Relaxed structures from a DFT study of the reaction C6H5S* + H* → PhSH at a full inhibitor layer of benzenethiol (bound by PhSH + NH2* → C6H5S* + NH3; 3.4 per nm²) on amorphous Si3N4 with 4.3 NH2 and 4.3 NH per nm²

They can include metastable forms and reference structures, such as a clean host or a free molecule. Learned potentials proposed many of the starting structures, and made any amorphous part.

A slab (C18H34N42S3Si31), relaxed in r2SCAN+rVV10 with the first 39 atoms held:
128
Lattice="10.7284 0 0 0.5929 10.8538 0 0 0 30" pbc="T T F"
H 2.188 4.547 6
H 5.754 2.33 6.18
H 10.494 4.261 6.169
H 3.997 7.335 6.398
H 6.981 8.052 6.417
H 3.483 2.948 6.589
H 6.258 10.457 6.727
H 5.228 4.859 6.786
Si 1.007 4.577 6.898
H 1.956 8.568 7.009
H 10.335 1.802 7.178
N 3.734 6.919 7.282
Si 5.192 1.868 7.478
N 3.711 2.662 7.536
N 8.811 6.255 7.483
H 2.967 10.382 7.474
N 5.474 0.144 7.553
H 8.732 0.884 7.606
H 11.187 8.916 7.608
N 0.959 6.191 7.706
Si 7.428 7.49 7.714
N 8.138 0.096 7.828
Si 4.791 5.75 7.882
Si 2.231 7.385 7.867
N 10.335 8.554 8.019
N 1.193 3.546 8.275
Si 10.277 6.88 8.401
N 3.258 10.443 8.433
Si 10.619 2.415 8.501
N 6.178 6.616 8.522
Si 6.697 0.455 8.707
N 6.376 2.136 8.839
Si 2.889 3.427 8.774
Si 9.291 9.658 8.783
Si 8.696 4.95 8.914
N 7.897 8.588 8.904
N 9.094 3.269 8.985
N 3.942 4.813 9.137
N 2.371 7.853 9.543
Si 2.264 0.802 9.623
N 0.542 1.14 9.559
Si 3.468 9.264 9.64
Si 7.5 3.023 9.837
N 9.788 5.958 9.789
N 7.26 4.728 9.872
N 3.069 2.278 10.02
N 4.971 8.647 10.036
Si 6.621 8.934 10.006
Si 6.406 6.171 10.195
N 7.097 10.533 10.337
N 9.649 10.53 10.313
Si 3.93 5.08 10.834
N 3.421 10.563 10.816
Si 10.531 0.285 10.907
N 7.032 7.582 11.025
Si 1.961 7.053 11.094
N 5.014 6.284 11.235
N 2.32 5.336 11.308
N 7.785 2.454 11.451
Si 10.012 5.732 11.482
Si 8.419 10.376 11.497
Si 4.686 7.932 11.629
N 0.967 9.701 11.618
Si 3.644 2.441 11.658
N 4.637 3.792 11.67
N 11.096 7.072 11.681
N 10.569 4.108 11.773
N 3.029 7.995 12.124
N 4.754 1.246 12.198
Si 8.187 7.419 12.164
N 10.503 1.36 12.28
Si 9.483 2.789 12.303
Si 4.388 10.689 12.265
Si 1.449 4.248 12.406
Si 10.663 8.567 12.406
N 8.96 8.885 12.353
Si 6.469 1.776 12.54
H 4.882 4.1 12.61
N 8.736 5.968 12.569
N 5.289 9.236 12.637
N 2.224 2.691 12.653
Si 2.137 9.352 12.839
N 7.392 0.388 12.898
Si 1.265 1.363 13.317
N 2.953 10.803 13.337
H 5.423 9.111 13.637
H 7.903 10.694 13.743
N 9.273 3.185 13.93
N 0.878 8.712 13.851
H 9.012 4.154 14.083
S 6.189 2.962 14.338
S 1.26 5.209 14.341
H 3.433 7.152 14.317
H 1.013 7.876 14.41
H 8.714 2.586 14.513
H 3.987 1.149 14.903
C 3.714 6.345 14.98
C 2.885 5.227 15.081
C 4.864 0.782 15.418
C 6.047 1.517 15.382
S 0.564 1.648 15.361
C 4.88 6.419 15.735
H 5.519 7.293 15.652
H 1.244 9.615 15.742
C 3.248 4.182 15.927
H 2.604 3.315 15.972
C 7.155 1.075 16.11
H 8.075 1.648 16.12
H 4.478 9.87 16.123
C 5.406 10.43 16.107
C 1.433 0.59 16.517
C 1.827 10.064 16.533
C 5.22 5.391 16.607
C 4.4 4.271 16.698
C 6.523 9.968 16.794
C 7.687 10.731 16.812
H 6.124 5.455 17.201
H 6.478 9.03 17.336
H 4.666 3.452 17.357
H 8.557 10.393 17.362
C 2.119 1.188 17.577
H 2.233 2.263 17.613
H 2.186 8.217 17.557
C 2.345 9.29 17.565
C 2.628 0.41 18.611
C 3.048 9.886 18.606
H 3.159 0.89 19.425
H 3.446 9.283 19.413

A slab (C24H40N42S4Si31), relaxed in r2SCAN+rVV10 with the first 39 atoms held:
141
Lattice="10.7284 0 0 0.5929 10.8538 0 0 0 30" pbc="T T F"
H 2.188 4.547 6
H 5.754 2.33 6.18
H 10.494 4.261 6.169
H 3.997 7.335 6.398
H 6.981 8.052 6.417
H 3.483 2.948 6.589
H 6.258 10.457 6.727
H 5.228 4.859 6.786
Si 1.007 4.577 6.898
H 1.956 8.568 7.009
H 10.335 1.802 7.178
N 3.734 6.919 7.282
Si 5.192 1.868 7.478
N 3.711 2.662 7.536
N 8.811 6.255 7.483
H 2.967 10.382 7.474
N 5.474 0.144 7.553
H 8.732 0.884 7.606
H 11.187 8.916 7.608
N 0.959 6.191 7.706
Si 7.428 7.49 7.714
N 8.138 0.096 7.828
Si 4.791 5.75 7.882
Si 2.231 7.385 7.867
N 10.335 8.554 8.019
N 1.193 3.546 8.275
Si 10.277 6.88 8.401
N 3.258 10.443 8.433
Si 10.619 2.415 8.501
N 6.178 6.616 8.522
Si 6.697 0.455 8.707
N 6.376 2.136 8.839
Si 2.889 3.427 8.774
Si 9.291 9.658 8.783
Si 8.696 4.95 8.914
N 7.897 8.588 8.904
N 9.094 3.269 8.985
N 3.942 4.813 9.137
N 2.371 7.853 9.543
Si 2.266 0.803 9.622
N 0.544 1.14 9.561
Si 3.468 9.265 9.638
Si 7.497 3.023 9.839
N 9.787 5.963 9.793
N 7.261 4.729 9.874
N 3.076 2.277 10.015
N 4.972 8.647 10.028
Si 6.622 8.935 10.005
Si 6.406 6.171 10.193
N 7.101 10.532 10.336
N 9.653 10.525 10.314
Si 3.931 5.082 10.834
N 3.423 10.563 10.812
Si 10.535 0.28 10.911
N 7.038 7.58 11.022
Si 1.959 7.061 11.1
N 5.013 6.289 11.232
N 2.321 5.342 11.314
N 7.776 2.455 11.454
Si 10.014 5.734 11.485
Si 8.422 10.375 11.497
Si 4.685 7.94 11.622
N 0.974 9.698 11.626
Si 3.651 2.442 11.65
N 4.642 3.797 11.674
N 11.097 7.073 11.698
N 10.561 4.107 11.77
N 3.032 7.999 12.128
N 4.759 1.244 12.183
Si 8.187 7.424 12.165
N 10.501 1.364 12.278
Si 9.472 2.783 12.295
Si 4.393 10.69 12.259
Si 1.446 4.242 12.399
Si 10.669 8.572 12.428
N 8.964 8.885 12.36
Si 6.463 1.769 12.555
N 2.226 2.689 12.631
H 4.869 4.108 12.618
N 8.739 5.973 12.58
N 5.297 9.239 12.626
N 7.395 0.384 12.897
Si 2.144 9.356 12.858
Si 1.274 1.368 13.305
N 2.962 10.81 13.333
H 5.438 9.112 13.625
H 3.761 6.362 13.656
H 7.92 10.691 13.743
N 9.197 3.198 13.913
N 0.88 8.751 13.868
H 8.781 4.122 13.993
S 6.131 2.872 14.411
S 1.204 5.142 14.351
H 8.673 2.552 14.482
H 0.983 7.998 14.537
C 3.876 5.884 14.618
H 4.03 0.937 14.903
H 9.323 6.19 14.92
H 5.909 6.528 14.912
C 2.792 5.186 15.152
S 0.583 1.695 15.332
C 5.059 5.999 15.336
C 4.927 0.584 15.393
C 6.072 1.375 15.391
S 9.017 7.025 15.934
H 4.624 9.593 16.014
H 11.258 9.816 15.982
C 5.527 10.196 16.019
C 7.204 0.951 16.094
H 8.094 1.569 16.135
H 9.813 4.183 16.116
C 1.336 0.518 16.444
C 2.904 4.612 16.419
C 5.172 5.428 16.599
C 1.34 10.12 16.631
C 6.67 9.747 16.669
C 7.795 10.566 16.726
H 2.053 4.086 16.836
C 9.749 4.612 17.109
C 4.09 4.737 17.134
H 6.678 8.772 17.14
H 2.807 1.908 17.16
H 6.101 5.513 17.152
H 8.688 10.237 17.246
C 2.354 0.935 17.301
C 9.405 5.954 17.283
C 1.797 9.277 17.636
H 1.342 8.3 17.763
H 10.323 2.791 18.068
H 4.167 4.291 18.119
C 10.045 3.829 18.218
C 2.79 0.097 18.321
C 2.818 9.692 18.487
C 9.358 6.496 18.57
H 9.102 7.541 18.707
H 3.589 0.426 18.976
H 3.167 9.038 19.277
C 9.996 4.364 19.5
C 9.651 5.7 19.669
H 10.23 3.747 20.359
H 9.612 6.132 20.663
